Relaxed crystal structures

BiCuSe2 (Pnma), relaxed in r2SCAN+D4:
{"group": "Pnma", "cell": {"a": 6.493, "b": 4.085, "c": 14.88}, "sites": [["Bi", "4c", 0.2318, 0.25, 0.0581], ["Cu", "4c", 0.247, 0.25, 0.829], ["Se", "4c", 0.1363, 0.25, 0.4003], ["Se", "4c", 0.38, 0.25, 0.6776]]}

LuCuSe2 (P2/m), relaxed in r2SCAN+D4:
{"group": "P2/m", "cell": {"a": 6.883, "b": 3.988, "c": 6.387, "beta": 88.91}, "sites": [["Lu", "1a", 0, 0, 0], ["Lu", "1e", 0.5, 0.5, 0], ["Cu", "2m", 0.3388, 0, 0.629], ["Se", "2m", 0.3261, 0, 0.2478], ["Se", "2n", 0.8327, 0.5, 0.2528]]}

LuCuSe2 (P-421m), relaxed in r2SCAN+D4:
{"group": "P-42_1m", "cell": {"a": 6.397, "c": 4.255}, "sites": [["Lu", "2c", 0, 0.5, 0.7657], ["Cu", "2a", 0, 0, 0], ["Se", "4e", 0.2005, 0.7005, 0.2557]]}

LuCuSe2 (P-4n2), relaxed in r2SCAN+D4:
{"group": "P-4n2", "cell": {"a": 6.444, "c": 4.206}, "sites": [["Lu", "2d", 0, 0.5, 0.75], ["Cu", "2a", 0, 0, 0], ["Se", "4g", 0.2007, 0.7007, 0.25]]}

LuCuSe2 (P-421m), relaxed in r2SCAN:
{"group": "P-42_1m", "cell": {"a": 6.422, "c": 4.274}, "sites": [["Lu", "2c", 0, 0.5, 0.7623], ["Cu", "2a", 0, 0, 0], ["Se", "4e", 0.2004, 0.7004, 0.2529]]}
